Relaxed point defects in Al2ZnSnIn6N10 (P1)

Each is one defect in a periodic cell, named by the atoms that it adds and removes. Nearby atoms may have rearranged, and its site needn't be the most stable one. Unless it was free, the lattice is the bulk crystal's, which may come from another functional.

One N vacancy (Al8In24N39Sn4Zn4), relaxed in r2SCAN:
79
Lattice="7.5865 7.5989 -0.0038 -15.2065 0.0335 0.0023 22.8084 -0.0535 9.6571" pbc="T T T"
Al -7.595 0.041 0.014
Al 0.004 0.046 0.018
In -3.056 1.575 0
Zn -6.054 3.047 0.012
In -9.145 4.599 0.018
In -4.625 6.011 -0.001
In 2.965 5.97 0.021
N -6.868 1.431 1.085
N 0.721 1.458 1.106
N -0.681 6.223 1.077
N 6.935 6.233 1.088
N -11.482 0.047 1.256
N -2.413 3.124 1.342
N -5.227 4.426 1.279
N 2.33 4.398 1.326
N 3.718 7.603 1.252
N 5.169 3.115 1.361
Sn -5.401 0.816 2.406
Sn 2.203 0.827 2.409
In 6.852 2.261 2.424
Al -3.857 3.786 2.386
Al 3.748 3.798 2.413
In 0.698 5.225 2.443
In 8.392 5.285 2.401
In -2.259 6.835 2.413
In 5.374 6.852 2.435
In -0.728 2.384 2.463
N -4.572 2.379 3.482
N 3.022 2.392 3.515
N 12.074 5.139 3.476
N 4.468 5.194 3.491
N 7.666 3.761 3.686
N 1.372 6.938 3.681
N 9.015 6.975 3.698
N 6.199 0.666 3.763
N -1.366 0.76 3.768
In 13.741 4.511 4.721
Al 0.028 0.043 4.835
Al 7.611 -0.005 4.829
In 4.567 1.554 4.836
In 12.137 1.566 4.819
Zn 9.15 3.005 4.821
In 6.069 4.564 4.824
In 2.988 6.001 4.819
In 10.602 5.959 4.82
Zn 1.768 2.911 4.998
N 0.76 1.434 5.922
N 8.339 1.386 5.9
N 6.935 6.238 5.898
N 14.536 6.16 5.877
N 11.34 -0.012 6.074
N 12.832 3.122 6.133
N 9.988 4.379 6.095
N 17.579 4.385 6.112
N 11.327 7.586 6.083
N 5.185 3.113 6.173
Sn 9.817 0.813 7.233
In 6.853 2.247 7.247
Al 18.971 3.747 7.235
Al 11.373 3.772 7.207
In 8.393 5.275 7.209
In 15.983 5.276 7.249
In 20.565 6.79 7.249
Sn 17.439 0.766 7.27
In 14.456 2.249 7.27
In 12.963 6.768 7.253
N 18.251 2.346 8.328
N 10.656 2.372 8.305
N 12.05 5.145 8.337
N 19.658 5.148 8.312
N 15.267 3.749 8.532
N 22.874 3.723 8.499
N 24.2 6.921 8.526
N 16.602 6.971 8.531
N 6.199 0.662 8.589
N 13.801 0.66 8.604
Zn 24.357 2.982 9.646
In 21.265 4.516 9.631
In 12.136 1.564 9.654
